Relaxed structures from a DFT study of interstitial Co at the Lomer edge dislocation in Ge (Fd-3m)

They can include metastable forms and reference structures, such as a clean host or a free molecule. Learned potentials proposed many of the starting structures, and made any amorphous part.

The defect in the perfect supercell (CoGe576, charge +1, net moment 2 μB), relaxed in r2SCAN:
577
Lattice="20.8635 -19.6703 0 20.8635 19.6703 0 0 0 16.0607" pbc="T T T"
Ge 20.864 -17.207 0
Ge 23.182 -16.39 0
Ge 16.226 -13.93 0.001
Ge 23.178 -13.933 0
Ge 18.544 -13.112 0
Ge 25.496 -13.114 0
Ge 11.591 -10.654 0
Ge 18.544 -10.654 0
Ge 25.495 -10.656 -0.001
Ge 13.909 -9.835 0
Ge 20.861 -9.835 0
Ge 27.813 -9.835 0.001
Ge 13.908 -7.377 0
Ge 20.86 -7.377 0
Ge 27.802 -7.377 0
Ge 9.273 -6.558 0
Ge 16.226 -6.558 0
Ge 23.177 -6.557 0
Ge 30.115 -6.552 0.001
Ge 9.273 -4.1 0
Ge 16.227 -4.1 0
Ge 23.179 -4.099 0
Ge 30.13 -4.093 -0.001
Ge 37.108 -4.073 0.009
Ge 4.639 -3.279 0
Ge 11.591 -3.282 0
Ge 18.544 -3.281 0
Ge 25.496 -3.277 0
Ge 32.444 -3.257 0.016
Ge 4.635 -0.822 0
Ge 11.59 -0.824 0
Ge 18.546 -0.823 0
Ge 25.498 -0.819 0
Ge 32.45 -0.801 0.006
Ge 39.414 -0.809 0.001
Ge 0.005 0.006 0.001
Ge 6.952 -0.005 0
Ge 13.908 -0.007 0
Ge 20.863 -0.002 0
Ge 27.815 0.002 0.001
Ge 34.772 0.007 0.003
Ge 6.948 2.452 0
Ge 13.908 2.452 0.002
Ge 20.865 2.456 0.001
Ge 27.817 2.46 0
Ge 34.772 2.465 0.001
Ge 9.265 3.266 0.001
Ge 16.229 3.264 0.004
Ge 23.182 3.277 0
Ge 30.134 3.281 0.001
Ge 37.091 3.282 0.001
Ge 9.254 5.721 0.001
Ge 16.233 5.723 0.008
Ge 23.184 5.735 0.001
Ge 30.136 5.739 0
Ge 11.571 6.53 0.007
Ge 18.55 6.55 0
Ge 25.501 6.557 0.001
Ge 32.453 6.558 0
Ge 11.567 8.985 0.009
Ge 18.571 9.009 0.008
Ge 25.504 9.015 0.002
Ge 13.907 9.734 0.04
Ge 20.882 9.836 0.004
Ge 27.821 9.835 0.001
Ge 20.87 12.294 0.002
Ge 27.819 12.293 0
Ge 13.929 12.361 0.021
Ge 16.259 13.14 0.01
Ge 23.187 13.115 0
Ge 23.185 15.573 0.001
Ge 18.563 16.404 0.003
Ge 19.704 -16.39 2.008
Ge 19.702 -13.932 2.008
Ge 26.651 -13.937 2.009
Ge 15.067 -13.112 2.008
Ge 22.02 -13.114 2.008
Ge 15.067 -10.654 2.008
Ge 22.02 -10.656 2.007
Ge 28.965 -10.663 2.01
Ge 10.433 -9.835 2.008
Ge 17.385 -9.835 2.007
Ge 24.338 -9.835 2.007
Ge 10.432 -7.377 2.008
Ge 17.384 -7.377 2.007
Ge 24.334 -7.377 2.008
Ge 31.269 -7.389 2.002
Ge 12.749 -6.558 2.008
Ge 19.701 -6.558 2.008
Ge 26.649 -6.555 2.009
Ge 33.581 -6.563 2.023
Ge 5.797 -4.098 2.008
Ge 12.75 -4.1 2.008
Ge 19.703 -4.099 2.008
Ge 26.655 -4.097 2.007
Ge 33.617 -4.096 2.006
Ge 8.115 -3.279 2.008
Ge 15.068 -3.282 2.008
Ge 22.02 -3.279 2.008
Ge 28.973 -3.275 2.009
Ge 35.934 -3.272 2.012
Ge 1.161 -0.817 2.009
Ge 8.113 -0.821 2.008
Ge 15.068 -0.824 2.008
Ge 22.022 -0.821 2.008
Ge 28.975 -0.817 2.008
Ge 35.931 -0.813 2.01
Ge 3.479 0.001 2.008
Ge 10.432 -0.003 2.008
Ge 17.386 -0.007 2.009
Ge 24.339 0 2.008
Ge 31.289 0.01 2.013
Ge 38.251 0.003 2.009
Ge 3.475 2.458 2.008
Ge 10.43 2.455 2.008
Ge 17.39 2.451 2.011
Ge 24.341 2.458 2.008
Ge 31.293 2.467 2.01
Ge 38.249 2.462 2.008
Ge 5.793 3.276 2.008
Ge 12.75 3.272 2.009
Ge 19.706 3.274 2.008
Ge 26.658 3.279 2.008
Ge 33.612 3.282 2.009
Ge 12.747 5.731 2.011
Ge 19.708 5.733 2.01
Ge 26.66 5.737 2.008
Ge 33.612 5.74 2.008
Ge 8.105 6.55 2.01
Ge 15.066 6.554 2.006
Ge 22.025 6.555 2.008
Ge 28.977 6.558 2.008
Ge 22.033 9.013 2.013
Ge 28.979 9.016 2.008
Ge 10.419 9.825 2.015
Ge 17.417 9.846 2.01
Ge 24.348 9.836 2.01
Ge 17.403 12.303 2.02
Ge 24.344 12.294 2.009
Ge 19.719 13.122 2.01
Ge 26.661 13.114 2.008
Ge 19.714 15.579 2.011
Ge 22.03 16.396 2.009
Ge 15.107 9.021 2.052
Ge 20.862 -17.21 4.016
Ge 23.18 -16.392 4.016
Ge 16.225 -13.932 4.015
Ge 23.177 -13.934 4.016
Ge 18.543 -13.113 4.015
Ge 25.495 -13.115 4.016
Ge 11.591 -10.654 4.016
Ge 18.543 -10.655 4.015
Ge 25.494 -10.657 4.016
Ge 13.909 -9.835 4.016
Ge 20.861 -9.836 4.014
Ge 27.811 -9.837 4.017
Ge 13.908 -7.377 4.015
Ge 20.859 -7.378 4.015
Ge 27.81 -7.379 4.014
Ge 9.274 -6.557 4.015
Ge 16.225 -6.558 4.015
Ge 23.176 -6.557 4.015
Ge 30.126 -6.557 4.017
Ge 9.274 -4.099 4.015
Ge 16.227 -4.1 4.015
Ge 23.18 -4.099 4.015
Ge 30.134 -4.098 4.014
Ge 37.095 -4.093 4.018
Ge 4.64 -3.277 4.016
Ge 11.591 -3.28 4.015
Ge 18.544 -3.281 4.016
Ge 25.497 -3.278 4.015
Ge 32.452 -3.278 4.016
Ge 4.637 -0.82 4.016
Ge 11.591 -0.823 4.015
Ge 18.546 -0.823 4.017
Ge 25.498 -0.82 4.015
Ge 32.454 -0.817 4.013
Ge 39.41 -0.816 4.016
Ge 0.001 0.002 4.016
Ge 6.955 -0.001 4.016
Ge 13.909 -0.004 4.015
Ge 20.863 -0.002 4.016
Ge 27.815 0.001 4.016
Ge 34.771 0.004 4.017
Ge 6.952 2.457 4.015
Ge 13.909 2.454 4.016
Ge 20.865 2.457 4.016
Ge 27.817 2.46 4.016
Ge 34.771 2.463 4.016
Ge 9.271 3.275 4.016
Ge 16.226 3.275 4.014
Ge 23.182 3.277 4.016
Ge 30.134 3.282 4.018
Ge 37.09 3.281 4.016
Ge 9.268 5.732 4.016
Ge 16.229 5.734 4.016
Ge 23.183 5.735 4.016
Ge 30.135 5.74 4.017
Ge 11.586 6.551 4.017
Ge 18.547 6.555 4.015
Ge 25.501 6.557 4.016
Ge 32.453 6.558 4.016
Ge 11.588 9.008 4.018
Ge 18.556 9.014 4.024
Ge 25.505 9.015 4.017
Ge 13.903 9.838 4.033
Ge 20.873 9.837 4.018
Ge 27.821 9.836 4.016
Ge 13.914 12.293 4.016
Ge 20.871 12.295 4.018
Ge 27.82 12.294 4.015
Ge 16.23 13.12 4.018
Ge 23.188 13.116 4.017
Ge 23.186 15.574 4.017
Ge 18.549 16.396 4.017
Ge 19.703 -16.391 6.023
Ge 19.701 -13.933 6.023
Ge 26.654 -13.935 6.022
Ge 15.067 -13.113 6.023
Ge 22.019 -13.114 6.022
Ge 15.067 -10.655 6.023
Ge 22.017 -10.656 6.022
Ge 28.973 -10.658 6.023
Ge 10.433 -9.834 6.023
Ge 17.385 -9.836 6.023
Ge 24.334 -9.836 6.022
Ge 10.432 -7.376 6.023
Ge 17.384 -7.378 6.022
Ge 24.334 -7.378 6.021
Ge 31.292 -7.378 6.02
Ge 12.75 -6.558 6.023
Ge 19.701 -6.559 6.022
Ge 26.651 -6.557 6.021
Ge 33.608 -6.55 6.015
Ge 5.798 -4.098 6.023
Ge 12.75 -4.099 6.023
Ge 19.704 -4.101 6.022
Ge 26.656 -4.099 6.022
Ge 33.613 -4.092 6.023
Ge 8.116 -3.279 6.023
Ge 15.068 -3.281 6.023
Ge 22.021 -3.279 6.022
Ge 28.974 -3.278 6.022
Ge 35.931 -3.273 6.023
Ge 1.16 -0.818 6.023
Ge 8.114 -0.821 6.023
Ge 15.068 -0.823 6.023
Ge 22.022 -0.821 6.023
Ge 28.976 -0.819 6.022
Ge 35.932 -0.815 6.023
Ge 3.478 0 6.023
Ge 10.432 -0.003 6.023
Ge 17.385 -0.001 6.023
Ge 24.339 0 6.023
Ge 31.293 0 6.022
Ge 38.25 0.003 6.023
Ge 3.475 2.458 6.023
Ge 10.431 2.455 6.023
Ge 17.387 2.459 6.023
Ge 24.341 2.458 6.023
Ge 31.295 2.459 6.023
Ge 38.248 2.461 6.023
Ge 5.793 3.277 6.023
Ge 12.748 3.273 6.022
Ge 19.705 3.277 6.023
Ge 26.658 3.279 6.023
Ge 33.612 3.281 6.023
Ge 12.749 5.731 6.023
Ge 19.706 5.735 6.024
Ge 26.66 5.737 6.023
Ge 33.612 5.739 6.023
Ge 8.109 6.554 6.022
Ge 15.067 6.551 6.022
Ge 22.024 6.556 6.024
Ge 28.976 6.559 6.023
Ge 15.073 9.008 6.031
Ge 22.03 9.014 6.025
Ge 28.979 9.017 6.024
Ge 10.427 9.834 6.022
Ge 17.388 9.837 6.025
Ge 24.346 9.836 6.024
Ge 17.39 12.295 6.024
Ge 24.346 12.294 6.024
Ge 19.708 13.117 6.023
Ge 26.663 13.114 6.023
Ge 19.708 15.574 6.023
Ge 22.026 16.394 6.023
Ge 20.862 -17.211 8.03
Ge 23.18 -16.392 8.03
Ge 16.226 -13.932 8.03
Ge 23.177 -13.934 8.03
Ge 18.543 -13.113 8.03
Ge 25.494 -13.115 8.029
Ge 11.591 -10.654 8.03
Ge 18.543 -10.655 8.03
Ge 25.492 -10.657 8.028
Ge 13.909 -9.835 8.03
Ge 20.861 -9.836 8.03
Ge 27.809 -9.837 8.027
Ge 13.908 -7.377 8.03
Ge 20.859 -7.378 8.029
Ge 27.808 -7.379 8.027
Ge 9.274 -6.557 8.031
Ge 16.226 -6.558 8.03
Ge 23.175 -6.557 8.028
Ge 30.124 -6.556 8.022
Ge 9.274 -4.099 8.03
Ge 16.227 -4.1 8.03
Ge 23.18 -4.099 8.03
Ge 30.133 -4.097 8.03
Ge 37.094 -4.093 8.028
Ge 4.64 -3.278 8.03
Ge 11.591 -3.28 8.03
Ge 18.545 -3.282 8.029
Ge 25.497 -3.278 8.029
Ge 32.45 -3.275 8.03
Ge 4.637 -0.82 8.03
Ge 11.591 -0.822 8.03
Ge 18.546 -0.824 8.028
Ge 25.498 -0.82 8.03
Ge 32.454 -0.816 8.031
Ge 39.41 -0.816 8.03
Ge 0.001 0.002 8.03
Ge 6.955 -0.001 8.03
Ge 13.909 -0.004 8.03
Ge 20.863 -0.002 8.03
Ge 27.816 0.001 8.029
Ge 34.771 0.004 8.029
Ge 6.952 2.456 8.03
Ge 13.909 2.454 8.029
Ge 20.865 2.456 8.03
Ge 27.817 2.459 8.03
Ge 34.772 2.463 8.03
Ge 9.27 3.274 8.03
Ge 16.226 3.276 8.032
Ge 23.182 3.277 8.03
Ge 30.134 3.281 8.029
Ge 37.09 3.281 8.03
Ge 9.267 5.732 8.029
Ge 16.228 5.737 8.03
Ge 23.183 5.735 8.03
Ge 30.136 5.739 8.03
Ge 11.586 6.551 8.028
Ge 18.547 6.555 8.032
Ge 25.501 6.557 8.03
Ge 32.453 6.558 8.03
Ge 11.587 9.008 8.028
Ge 18.554 9.014 8.028
Ge 25.504 9.015 8.031
Ge 13.903 9.836 8.03
Ge 20.871 9.837 8.031
Ge 27.821 9.836 8.031
Ge 13.913 12.292 8.013
Ge 20.869 12.295 8.029
Ge 27.82 12.294 8.031
Ge 16.229 13.12 8.028
Ge 23.187 13.116 8.03
Ge 23.186 15.573 8.03
Ge 18.549 16.396 8.03
Ge 19.704 -16.391 10.038
Ge 19.702 -13.932 10.038
Ge 26.65 -13.937 10.036
Ge 15.067 -13.112 10.038
Ge 22.02 -13.114 10.037
Ge 15.067 -10.654 10.038
Ge 22.02 -10.656 10.038
Ge 28.962 -10.663 10.035
Ge 10.433 -9.835 10.038
Ge 17.385 -9.835 10.038
Ge 24.337 -9.835 10.037
Ge 31.277 -9.845 10.026
Ge 10.432 -7.377 10.038
Ge 17.384 -7.377 10.038
Ge 24.332 -7.378 10.035
Ge 31.265 -7.388 10.036
Ge 12.75 -6.558 10.038
Ge 19.701 -6.558 10.037
Ge 26.647 -6.555 10.032
Ge 33.575 -6.561 9.995
Ge 5.797 -4.098 10.038
Ge 12.75 -4.1 10.038
Ge 19.703 -4.099 10.037
Ge 26.655 -4.097 10.037
Ge 33.615 -4.095 10.038
Ge 8.115 -3.279 10.038
Ge 15.068 -3.282 10.037
Ge 22.021 -3.279 10.037
Ge 28.973 -3.275 10.036
Ge 35.933 -3.273 10.034
Ge 1.161 -0.817 10.037
Ge 8.113 -0.821 10.038
Ge 15.068 -0.824 10.037
Ge 22.022 -0.821 10.037
Ge 28.975 -0.817 10.037
Ge 35.931 -0.813 10.037
Ge 3.478 0 10.037
Ge 10.431 -0.003 10.037
Ge 17.387 -0.009 10.036
Ge 24.339 0 10.037
Ge 31.291 0.008 10.034
Ge 38.251 0.003 10.037
Ge 17.391 2.448 10.033
Ge 3.475 2.458 10.037
Ge 10.43 2.455 10.037
Ge 24.341 2.458 10.038
Ge 31.294 2.465 10.037
Ge 38.249 2.462 10.038
Ge 5.792 3.275 10.037
Ge 12.749 3.271 10.036
Ge 19.706 3.274 10.037
Ge 26.658 3.279 10.038
Ge 33.612 3.282 10.037
Ge 12.746 5.731 10.034
Ge 19.708 5.733 10.037
Ge 26.66 5.737 10.038
Ge 33.613 5.74 10.038
Ge 8.104 6.55 10.034
Ge 15.064 6.555 10.041
Ge 22.025 6.555 10.038
Ge 28.977 6.558 10.038
Ge 15.101 9.023 10.022
Ge 22.031 9.013 10.036
Ge 28.979 9.016 10.038
Ge 17.413 9.847 10.042
Ge 24.347 9.836 10.038
Ge 17.399 12.303 10.029
Ge 24.344 12.294 10.038
Ge 19.716 13.121 10.036
Ge 26.661 13.114 10.038
Ge 19.713 15.579 10.036
Ge 22.03 16.396 10.037
Ge 20.864 -17.207 12.045
Ge 23.182 -16.39 12.045
Ge 16.226 -13.93 12.045
Ge 23.178 -13.933 12.045
Ge 18.544 -13.112 12.045
Ge 25.496 -13.114 12.045
Ge 11.591 -10.654 12.046
Ge 18.544 -10.654 12.045
Ge 25.495 -10.657 12.046
Ge 13.909 -9.835 12.046
Ge 20.861 -9.835 12.045
Ge 27.813 -9.835 12.045
Ge 13.908 -7.377 12.046
Ge 20.86 -7.377 12.045
Ge 27.798 -7.378 12.041
Ge 9.273 -6.558 12.045
Ge 16.226 -6.558 12.045
Ge 23.177 -6.557 12.044
Ge 30.11 -6.552 12.038
Ge 9.273 -4.1 12.045
Ge 16.227 -4.1 12.045
Ge 23.179 -4.099 12.045
Ge 30.131 -4.093 12.046
Ge 37.108 -4.073 12.038
Ge 4.638 -3.279 12.046
Ge 11.591 -3.282 12.045
Ge 18.544 -3.281 12.045
Ge 25.496 -3.277 12.044
Ge 32.447 -3.264 12.037
Ge 4.635 -0.822 12.045
Ge 11.589 -0.824 12.045
Ge 18.546 -0.823 12.045
Ge 25.498 -0.819 12.045
Ge 32.452 -0.806 12.042
Ge 39.415 -0.808 12.045
Ge 0.005 0.006 12.045
Ge 6.952 -0.005 12.045
Ge 13.908 -0.007 12.045
Ge 20.863 -0.002 12.045
Ge 27.815 0.002 12.045
Ge 34.772 0.007 12.044
Ge 6.948 2.452 12.045
Ge 13.908 2.451 12.043
Ge 20.865 2.456 12.045
Ge 27.817 2.46 12.045
Ge 34.772 2.465 12.045
Ge 9.265 3.267 12.045
Ge 16.23 3.259 12.04
Ge 23.182 3.277 12.045
Ge 30.134 3.281 12.045
Ge 37.091 3.282 12.045
Ge 9.254 5.723 12.043
Ge 16.237 5.715 12.03
Ge 23.184 5.735 12.045
Ge 30.136 5.739 12.046
Ge 11.571 6.531 12.037
Ge 18.55 6.55 12.046
Ge 25.501 6.557 12.046
Ge 32.453 6.558 12.046
Ge 11.561 8.987 12.034
Ge 18.566 9.009 12.043
Ge 25.504 9.015 12.045
Ge 13.889 9.769 12.024
Ge 20.879 9.835 12.046
Ge 27.821 9.835 12.045
Ge 20.869 12.293 12.044
Ge 27.819 12.293 12.045
Ge 13.912 12.394 12.007
Ge 16.254 13.142 12.038
Ge 23.186 13.115 12.046
Ge 23.185 15.573 12.045
Ge 18.562 16.406 12.044
Ge 31.262 -7.368 14.047
Ge 33.539 -6.443 14.026
Ge 15.051 6.466 14.044
Ge 19.706 -16.387 14.053
Ge 19.703 -13.93 14.053
Ge 26.653 -13.934 14.053
Ge 15.067 -13.112 14.053
Ge 22.021 -13.112 14.053
Ge 15.067 -10.654 14.053
Ge 22.02 -10.655 14.053
Ge 28.974 -10.654 14.054
Ge 10.432 -9.835 14.053
Ge 17.385 -9.835 14.053
Ge 24.337 -9.835 14.053
Ge 10.432 -7.377 14.053
Ge 17.384 -7.377 14.053
Ge 24.333 -7.377 14.053
Ge 12.749 -6.558 14.053
Ge 19.702 -6.558 14.053
Ge 26.648 -6.555 14.052
Ge 5.796 -4.1 14.053
Ge 12.75 -4.1 14.053
Ge 19.703 -4.1 14.053
Ge 26.654 -4.097 14.053
Ge 33.631 -4.004 14.062
Ge 8.114 -3.282 14.053
Ge 15.068 -3.281 14.053
Ge 22.021 -3.279 14.053
Ge 28.97 -3.274 14.053
Ge 35.966 -3.255 14.054
Ge 1.161 -0.818 14.053
Ge 8.11 -0.825 14.053
Ge 15.068 -0.823 14.053
Ge 22.022 -0.821 14.053
Ge 28.974 -0.815 14.053
Ge 35.938 -0.798 14.054
Ge 3.479 0.001 14.053
Ge 10.429 -0.009 14.053
Ge 17.386 -0.006 14.053
Ge 24.339 0 14.053
Ge 31.291 0.005 14.053
Ge 38.258 0.012 14.054
Ge 10.423 2.447 14.053
Ge 3.476 2.459 14.053
Ge 17.389 2.453 14.053
Ge 24.341 2.458 14.053
Ge 31.294 2.464 14.053
Ge 38.252 2.468 14.054
Ge 5.794 3.277 14.053
Ge 12.743 3.258 14.052
Ge 19.706 3.273 14.053
Ge 26.658 3.279 14.053
Ge 33.612 3.281 14.053
Ge 12.716 5.715 14.052
Ge 19.71 5.731 14.053
Ge 26.66 5.737 14.053
Ge 33.613 5.74 14.053
Ge 8.109 6.555 14.053
Ge 22.027 6.555 14.054
Ge 28.977 6.558 14.053
Ge 15.144 8.906 14.078
Ge 22.033 9.013 14.054
Ge 28.978 9.016 14.054
Ge 10.436 9.836 14.052
Ge 17.424 9.829 14.058
Ge 24.348 9.835 14.054
Co 13.898 11.063 14.057
Ge 17.389 12.295 14.054
Ge 24.344 12.293 14.053
Ge 19.713 13.115 14.053
Ge 26.661 13.113 14.053
Ge 19.71 15.575 14.053
Ge 22.028 16.394 14.053
